Relaxed crystal structures

Zr2O (P-31m), relaxed in r2SCAN:
{"group": "P-31m", "cell": {"a": 5.63, "c": 5.21}, "sites": [["Zr", "6k", 0.3331, 0, 0.2465], ["O", "1a", 0, 0, 0], ["O", "2d", "1/3", "2/3", 0.5]]}
